Relaxed surfaces of ScTiRuRh (F-43m)

Miller indices refer to the conventional cell with roughly a = 6.3 Å. A slab's termination, or an adsorbate's site, needn't be the most stable one. Unless it was free, the lattice is the bulk crystal's, which may come from another functional.

A (110) slab (7 Rh, 7 Ru, 7 Sc and 7 Ti atoms), relaxed in r2SCAN:
28
Lattice="4.4314 0 0 0 6.267 0 0 0 28.1943" pbc="T T F"
Sc 0 0.004 7.211
Ru 2.216 1.597 7.617
Ti 0 3.124 7.585
Rh 2.216 4.661 7.596
Ti 2.216 0.01 9.538
Rh 0 1.543 9.665
Sc 2.216 3.135 9.712
Ru 0 4.713 9.653
Sc 0 6.262 11.849
Ru 2.216 1.568 11.907
Ti 0 3.131 11.889
Rh 2.216 4.707 11.899
Ti 2.216 0.011 14.097
Rh 0 1.56 14.097
Sc 2.216 3.142 14.097
Ru 0 4.715 14.097
Ru 2.216 1.568 16.287
Ti 0 3.131 16.305
Rh 2.216 4.707 16.296
Sc 0 6.262 16.345
Rh 0 1.543 18.529
Sc 2.216 3.135 18.482
Ru 0 4.713 18.541
Ti 2.216 0.01 18.657
Ru 2.216 1.597 20.577
Ti 0 3.124 20.609
Rh 2.216 4.661 20.598
Sc 0 0.004 20.983

A (111) slab (4 Rh, 4 Ru, 4 Sc and 4 Ti atoms), relaxed in r2SCAN with the first 6 atoms held:
16
Lattice="4.4314 0 0 -2.2157 3.8377 0 0 0 28.4685" pbc="T T F"
Ti 2.216 1.279 11.973
Ru 0 0 12.877
Sc 0 2.558 13.782
Rh 2.216 1.279 14.687
Ti 0 0 15.591
Ru 0 2.558 16.496
Rh 0 0 7.696
Ti 0 2.558 8.395
Ru 2.216 1.279 9.246
Sc 0 0 10.164
Rh 0 2.558 11.074
Sc 2.216 1.279 17.422
Rh 0 0 18.316
Ti 0 2.558 19.281
Ru 2.216 1.279 20.003
Sc 0 0 21.044

A (331) slab (8 Rh, 8 Ru, 8 Sc and 8 Ti atoms), relaxed in r2SCAN with the first 12 atoms held:
32
Lattice="4.4314 0 0 2.2157 9.6581 0 0 0 26.0425" pbc="T T F"
Ru 2.216 8.641 11.044
Sc 4.431 7.116 11.404
Rh 2.216 5.592 11.763
Ti 4.431 4.067 12.123
Ru 2.216 2.542 12.482
Sc 4.431 1.017 12.842
Rh 4.431 9.15 13.201
Ti 2.216 7.625 13.56
Ru 4.431 6.1 13.92
Sc 2.216 4.575 14.279
Rh 4.431 3.05 14.639
Ti 2.216 1.525 14.998
Rh 2.216 4.5 7.701
Ti 4.432 3.111 8.007
Ru 2.216 1.56 8.341
Sc 2.216 9.588 8.304
Rh 4.431 8.064 9.005
Ti 2.215 6.538 9.254
Ru 4.431 5.092 9.607
Sc 2.216 3.527 10.037
Rh 4.432 1.983 10.327
Ti 2.216 0.454 10.569
Ru 4.431 0.04 15.354
Sc 4.431 8.139 15.675
Rh 2.216 6.618 16.044
Ti 4.432 5.097 16.464
Ru 2.215 3.641 16.711
Rh 2.216 0.498 17.343
Sc 4.431 2.164 17.378
Ti 2.216 8.642 17.72
Ru 4.431 7.091 18.004
Sc 2.215 5.526 18.543

A (211) slab (9 Rh, 9 Ru, 9 Sc and 9 Ti atoms), relaxed in r2SCAN with the first 12 atoms held:
36
Lattice="4.4314 0 0 0 10.8548 0 0 0 25.134" pbc="T T F"
Ti 2.216 1.809 11.288
Ru 2.216 4.523 11.288
Sc 2.216 7.237 11.288
Rh 2.216 9.95 11.288
Ru 0 0.905 12.567
Sc 0 3.618 12.567
Rh 0 6.332 12.567
Ti 0 9.046 12.567
Sc 2.216 0 13.846
Rh 2.216 2.714 13.846
Ti 2.216 5.427 13.846
Ru 2.216 8.141 13.846
Sc 0 7.3 7.387
Ti 0 1.881 7.652
Ru 0 4.496 7.733
Rh 0 9.919 7.716
Sc 2.216 3.714 8.64
Ru 2.216 1.007 8.726
Rh 2.216 6.495 8.722
Ti 2.216 9.106 8.717
Sc 0 0.001 10.035
Rh 0 2.708 10.041
Ti 0 5.435 9.953
Ru 0 8.129 10.011
Ru 0 4.542 15.123
Sc 0 7.268 15.095
Rh 0 9.965 15.101
Ti 0 1.749 15.178
Ru 2.216 0.754 16.384
Rh 2.216 6.234 16.417
Ti 2.216 8.995 16.441
Sc 2.216 3.515 16.497
Rh 0 2.734 17.426
Ti 0 5.411 17.445
Ru 0 8.187 17.422
Sc 0 10.75 17.764
